Relaxed structures: P6/mmm CoSn(10-10) on Fm-3m Al(110)

4 cells of CoSn(10-10) on 8 of Al(110), with [0001] along [1-1-4]; the film is strained by +3.5% and −1.0% in the plane and −0.6% along its normal. The learned potential PET-MAD placed the film on the substrate, for up to three pairs of terminations. DFT then relaxed up to 6 Å on each side of the interface, with the rest of the substrate held and the rest of the film rigid, and the same atoms of each slab alone.

The interface (72 Al, 36 Co and 36 Sn atoms), relaxed in r2SCAN+rVV10:
144
Lattice="2.8127 7.9555 0 -11.2508 0 0 0 0 38.4" pbc="T T F"
Al -8.438 0.001 6.736
Al -5.626 0.001 6.736
Al -2.813 0.001 6.736
Al 0 0.001 6.736
Al -8.438 3.978 6.736
Al -5.626 3.978 6.736
Al -2.813 3.978 6.736
Al 0 3.978 6.736
Al -9.845 1.988 8.055
Al -7.033 1.988 8.055
Al -4.22 1.988 8.055
Al -1.407 1.988 8.055
Al -7.033 5.965 8.055
Al -4.22 5.965 8.055
Al -1.407 5.965 8.055
Al 1.406 5.965 8.055
Al -8.437 3.976 9.528
Al -5.624 3.976 9.528
Al -2.812 3.976 9.528
Al 0.001 3.976 9.528
Al -8.437 7.954 9.528
Al -5.624 7.954 9.528
Al -2.812 7.954 9.528
Al 0.001 7.954 9.528
Al -9.843 1.987 10.897
Al -7.031 1.987 10.897
Al -4.218 1.987 10.897
Al -1.405 1.987 10.897
Al -7.031 5.965 10.897
Al -4.218 5.965 10.897
Al -1.405 5.965 10.897
Al 1.407 5.965 10.897
Al -8.438 0 12.338
Al -5.625 0 12.338
Al -2.813 0 12.338
Al 0 0 12.338
Al -8.438 3.978 12.338
Al -5.625 3.978 12.338
Al -2.813 3.978 12.338
Al 0 3.978 12.338
Al -1.398 1.976 13.61
Al -9.823 1.981 13.717
Al -4.231 1.995 13.74
Al -1.42 5.988 13.667
Al 1.433 5.967 13.713
Al -7.023 1.978 13.778
Al -7.025 5.939 13.782
Al -4.237 5.992 13.753
Al 0.019 4.013 15.019
Al -2.849 4.019 15.09
Al -8.422 7.903 15.136
Al -0.033 7.93 15.129
Al -5.638 3.947 15.248
Al -8.365 3.995 15.192
Al -5.617 7.916 15.237
Al -5.664 0.046 15.295
Al -1.393 2.041 16.204
Al -9.807 1.967 16.423
Al -1.489 5.95 16.375
Al 1.433 5.977 16.496
Al -4.086 2.019 16.618
Al -4.251 5.823 16.678
Al -6.985 1.945 16.759
Al -6.923 6.068 16.886
Al 0.123 3.901 17.695
Al -0.356 0.245 17.867
Al -8.247 4.059 17.974
Al -5.493 3.776 18.198
Al -3.226 7.672 18.223
Al -8.712 0.333 18.291
Al -1.991 2.254 18.715
Al -0.368 6.365 18.668
Co -5.069 6.092 18.998
Co -7.07 2.081 19.238
Sn -4.25 0.981 19.792
Co -0.675 3.959 19.823
Sn -2.96 4.914 19.796
Sn -8.015 6.466 19.819
Co 1.011 7.935 19.767
Sn -9.577 2.729 19.903
Sn -6.165 3.861 21.013
Sn -4.732 7.86 20.998
Sn 0.196 5.878 21.341
Sn -1.202 1.896 21.394
Co -5.672 1.407 21.879
Co -8.046 2.351 21.942
Co -4.284 5.381 21.914
Co -6.612 6.308 21.894
Co 2.123 7.356 22.036
Co -3.132 0.382 22.067
Co 0.679 3.417 22.086
Co -1.768 4.394 22.087
Sn -9.947 0.836 22.686
Sn -3.753 2.905 22.675
Sn -8.552 4.836 22.701
Sn -2.342 6.89 22.669
Co -4.455 0.914 24.172
Sn -6.861 1.883 24.203
Co -9.282 2.849 24.181
Co -3.06 4.898 24.183
Sn -5.457 5.864 24.212
Co -7.871 6.831 24.179
Sn -0.546 3.888 24.268
Sn 0.879 7.85 24.254
Sn -10.033 0.89 25.696
Sn -3.704 2.879 25.696
Sn -8.626 4.867 25.696
Sn -2.298 6.856 25.696
Co -3.179 0.396 26.441
Co -5.641 1.39 26.437
Co -8.101 2.385 26.441
Co 0.688 3.379 26.437
Co -1.772 4.374 26.441
Co -4.234 5.368 26.437
Co -6.694 6.363 26.441
Co 2.094 7.357 26.437
Sn -1.242 1.884 27.218
Sn -6.164 3.873 27.218
Sn 0.164 5.862 27.218
Sn -4.758 7.851 27.218
Sn -4.414 0.89 28.625
Sn -9.336 2.879 28.625
Sn -3.008 4.868 28.625
Sn -7.93 6.857 28.625
Co -6.874 1.886 28.714
Co -0.545 3.875 28.714
Co -5.468 5.864 28.714
Co 0.861 7.853 28.714
Sn -1.245 1.885 30.324
Sn -6.167 3.874 30.324
Sn 0.162 5.863 30.324
Sn -4.76 7.852 30.324
Co -3.256 0.409 30.797
Co -5.569 1.376 30.797
Co -8.178 2.397 30.797
Co 0.76 3.365 30.797
Co -1.849 4.386 30.797
Co -4.162 5.354 30.797
Co -6.772 6.375 30.797
Co 2.166 7.343 30.797
Sn -10.034 0.892 31.69
Sn -3.706 2.881 31.69
Sn -8.628 4.87 31.69
Sn -2.3 6.859 31.69

The strained slab of P6/mmm CoSn(10-10) alone (36 Co and 36 Sn atoms), relaxed in r2SCAN+rVV10:
72
Lattice="2.8127 7.9555 0 -11.2508 0 0 0 0 25.6" pbc="T T F"
Co -6.902 1.876 6.849
Co -0.572 3.865 6.849
Co -5.494 5.854 6.849
Co 0.834 7.842 6.849
Sn -4.442 0.877 6.859
Sn -9.364 2.866 6.859
Sn -3.035 4.855 6.859
Sn -7.957 6.844 6.859
Sn -1.275 1.876 8.149
Sn -6.197 3.864 8.149
Sn 0.131 5.853 8.15
Sn -4.791 7.842 8.149
Co -3.18 0.38 9.056
Co -5.7 1.384 9.057
Co -8.102 2.369 9.056
Co 0.629 3.373 9.057
Co -1.774 4.357 9.056
Co -4.293 5.361 9.057
Co -6.696 6.346 9.056
Co 2.036 7.35 9.057
Sn -10.065 0.882 9.741
Sn -3.736 2.87 9.741
Sn -8.658 4.859 9.741
Sn -2.33 6.848 9.741
Co -4.439 0.882 11.261
Sn -6.9 1.877 11.292
Co -9.361 2.87 11.261
Sn -0.572 3.865 11.292
Co -3.033 4.859 11.261
Sn -5.494 5.854 11.292
Co -7.955 6.848 11.261
Sn 0.835 7.843 11.292
Sn -10.061 0.881 12.77
Sn -3.732 2.87 12.77
Sn -8.654 4.859 12.77
Sn -2.326 6.847 12.77
Co -3.207 0.387 13.515
Co -5.669 1.381 13.511
Co -8.129 2.376 13.515
Co 0.66 3.37 13.511
Co -1.8 4.365 13.515
Co -4.263 5.359 13.511
Co -6.722 6.354 13.515
Co 2.066 7.348 13.511
Sn -1.27 1.875 14.292
Sn -6.193 3.864 14.292
Sn 0.136 5.853 14.292
Sn -4.786 7.842 14.292
Sn -4.442 0.881 15.699
Sn -9.365 2.87 15.699
Sn -3.036 4.859 15.699
Sn -7.958 6.848 15.699
Co -6.902 1.877 15.788
Co -0.574 3.866 15.788
Co -5.496 5.855 15.788
Co 0.833 7.844 15.788
Sn -1.273 1.876 17.398
Sn -6.195 3.865 17.398
Sn 0.134 5.854 17.398
Sn -4.789 7.843 17.398
Co -3.284 0.4 17.871
Co -5.597 1.367 17.872
Co -8.206 2.389 17.871
Co 0.732 3.356 17.872
Co -1.878 4.377 17.871
Co -4.19 5.345 17.872
Co -6.8 6.366 17.871
Co 2.138 7.334 17.872
Sn -10.063 0.883 18.764
Sn -3.734 2.872 18.764
Sn -8.656 4.861 18.764
Sn -2.328 6.85 18.764

The interface (72 Al, 36 Co and 36 Sn atoms), relaxed in r2SCAN+rVV10:
144
Lattice="2.8127 7.9555 0 -11.2508 0 0 0 0 38.4" pbc="T T F"
Al -8.438 0.001 6.8
Al -5.626 0.001 6.8
Al -2.813 0.001 6.8
Al 0 0.001 6.8
Al -8.438 3.978 6.8
Al -5.626 3.978 6.8
Al -2.813 3.978 6.8
Al 0 3.978 6.8
Al -9.845 1.988 8.119
Al -7.033 1.988 8.119
Al -4.22 1.988 8.119
Al -1.407 1.988 8.119
Al -7.033 5.965 8.119
Al -4.22 5.965 8.119
Al -1.407 5.965 8.119
Al 1.406 5.965 8.119
Al -8.437 3.976 9.591
Al -5.624 3.976 9.591
Al -2.812 3.976 9.591
Al 0.001 3.976 9.591
Al -8.437 7.954 9.591
Al -5.624 7.954 9.591
Al -2.812 7.954 9.591
Al 0.001 7.954 9.591
Al -9.843 1.987 10.961
Al -7.031 1.987 10.961
Al -4.218 1.987 10.961
Al -1.405 1.987 10.961
Al -7.031 5.965 10.961
Al -4.218 5.965 10.961
Al -1.405 5.965 10.961
Al 1.407 5.965 10.961
Al -8.438 0 12.402
Al -5.625 0 12.402
Al -2.813 0 12.402
Al 0 0 12.402
Al -8.438 3.978 12.402
Al -5.625 3.978 12.402
Al -2.813 3.978 12.402
Al 0 3.978 12.402
Al -7.057 1.983 13.747
Al -4.222 1.986 13.699
Al -4.242 5.955 13.735
Al -1.389 5.967 13.743
Al -9.85 1.992 13.836
Al -1.395 1.985 13.775
Al -7.063 5.967 13.812
Al 1.435 5.989 13.788
Al -2.789 4.006 15.109
Al -2.811 7.887 15.132
Al -2.811 0.021 15.2
Al -5.687 3.952 15.162
Al 0.067 4.073 15.247
Al -5.682 7.891 15.243
Al -0.011 0.048 15.313
Al -8.432 3.968 15.307
Al -4.234 2.031 16.343
Al -7.022 1.795 16.452
Al -1.3 2.233 16.55
Al -4.286 5.824 16.469
Al -1.464 5.988 16.598
Al -9.809 2.02 16.744
Al -7.094 5.881 16.683
Al 1.366 6.112 16.657
Al -7.763 3.549 18.233
Al -5.845 7.779 18.197
Al -0.217 0.341 18.363
Al -2.82 1.398 18.423
Al -4.72 3.884 18.408
Al 0.866 4.19 18.507
Al -5.585 1.432 18.657
Al -3.351 6.649 18.699
Sn -0.475 6.903 19.27
Sn -1.933 3.752 19.445
Sn -6.888 5.628 19.777
Co -6.251 3.165 20.228
Sn -8.221 1.592 20.279
Co -3.891 2.242 20.349
Co -10.216 0.059 20.386
Co -1.544 0.876 20.351
Co -8.823 4.029 20.414
Co -4.888 7.069 20.5
Co -0.027 4.87 20.606
Co -2.388 5.991 20.704
Sn 0.35 2.469 21.179
Sn 1.868 6.498 21.21
Sn -5.534 0.478 21.303
Sn -4.389 4.581 21.307
Co -0.251 0.517 22.694
Sn -2.661 1.547 22.681
Co -5.104 2.569 22.692
Sn -7.547 3.551 22.736
Co 1.259 4.479 22.708
Sn -1.2 5.489 22.834
Co -3.701 6.541 22.762
Sn -6.186 7.506 22.767
Sn 0.525 2.514 24.211
Sn 1.925 6.5 24.232
Sn -5.823 0.569 24.269
Sn -4.405 4.522 24.28
Co -10.208 0.049 24.972
Co -1.419 1.043 24.969
Co -3.879 2.038 24.972
Co -6.341 3.032 24.969
Co -8.801 4.027 24.972
Co -0.013 5.021 24.969
Co -2.473 6.016 24.972
Co -4.935 7.01 24.969
Sn -8.271 1.536 25.712
Sn -1.942 3.525 25.712
Sn -6.865 5.514 25.712
Sn -0.536 7.503 25.712
Sn -0.193 0.54 27.198
Co -2.651 1.538 27.209
Sn -5.115 2.529 27.198
Co -7.574 3.527 27.209
Sn 1.214 4.518 27.198
Co -1.245 5.516 27.209
Sn -3.708 6.507 27.198
Co -6.167 7.505 27.209
Sn -8.276 1.538 28.734
Sn -1.948 3.527 28.734
Sn -6.87 5.516 28.734
Sn -0.541 7.505 28.734
Co -10.241 0.054 29.431
Co -1.392 1.037 29.433
Co -3.912 2.043 29.431
Co -6.314 3.026 29.433
Co -8.834 4.032 29.431
Co 0.014 5.014 29.433
Co -2.506 6.021 29.431
Co -4.908 7.003 29.433
Sn -5.815 0.542 30.326
Sn 0.514 2.531 30.326
Sn -4.408 4.519 30.326
Sn 1.92 6.508 30.326
Co -0.192 0.544 31.611
Sn -2.658 1.528 31.646
Co -5.114 2.532 31.611
Sn -7.58 3.517 31.646
Co 1.215 4.521 31.611
Sn -1.252 5.506 31.646
Co -3.707 6.51 31.611
Sn -6.174 7.495 31.646

The strained slab of P6/mmm CoSn(10-10) alone (36 Co and 36 Sn atoms), relaxed in r2SCAN+rVV10:
72
Lattice="2.8127 7.9555 0 -11.2508 0 0 0 0 25.6" pbc="T T F"
Sn -8.274 1.523 6.926
Sn -1.946 3.511 6.926
Sn -6.869 5.499 6.926
Sn -0.54 7.489 6.926
Co -10.122 0.005 7.752
Co -1.505 1.051 7.752
Co -3.794 1.994 7.752
Co -6.427 3.039 7.753
Co -8.716 3.983 7.752
Co -0.098 5.028 7.753
Co -2.387 5.971 7.752
Co -5.021 7.017 7.752
Sn -5.814 0.527 8.218
Sn 0.515 2.516 8.217
Sn -4.407 4.506 8.218
Sn 1.921 6.495 8.217
Co -0.188 0.527 9.797
Co -5.11 2.516 9.797
Co 1.218 4.505 9.797
Co -3.704 6.494 9.797
Sn -2.65 1.523 9.936
Sn -7.572 3.511 9.936
Sn -1.244 5.5 9.936
Sn -6.166 7.489 9.936
Sn -5.811 0.527 11.318
Sn 0.517 2.516 11.318
Sn -4.405 4.505 11.318
Sn 1.924 6.493 11.318
Co -10.208 0.032 12.093
Co -1.419 1.026 12.09
Co -3.879 2.021 12.093
Co -6.342 3.015 12.09
Co -8.802 4.01 12.093
Co -0.013 5.004 12.09
Co -2.473 5.998 12.093
Co -4.935 6.992 12.09
Sn -8.271 1.519 12.833
Sn -1.943 3.508 12.833
Sn -6.865 5.497 12.833
Sn -0.537 7.486 12.833
Sn -0.193 0.523 14.319
Co -2.652 1.521 14.33
Sn -5.115 2.512 14.319
Co -7.574 3.51 14.33
Sn 1.213 4.501 14.319
Co -1.246 5.499 14.33
Sn -3.709 6.49 14.319
Co -6.168 7.488 14.33
Sn -8.277 1.521 15.855
Sn -1.948 3.51 15.855
Sn -6.87 5.499 15.855
Sn -0.542 7.488 15.855
Co -10.241 0.037 16.552
Co -1.393 1.019 16.554
Co -3.912 2.026 16.552
Co -6.315 3.008 16.554
Co -8.835 4.015 16.552
Co 0.014 4.997 16.554
Co -2.506 6.004 16.552
Co -4.908 6.986 16.554
Sn -5.815 0.525 17.447
Sn 0.514 2.513 17.447
Sn -4.409 4.502 17.447
Sn 1.92 6.491 17.447
Co -0.192 0.526 18.733
Co -5.114 2.515 18.733
Co 1.214 4.504 18.733
Co -3.708 6.493 18.733
Sn -2.658 1.511 18.767
Sn -7.58 3.5 18.767
Sn -1.252 5.489 18.767
Sn -6.174 7.477 18.767
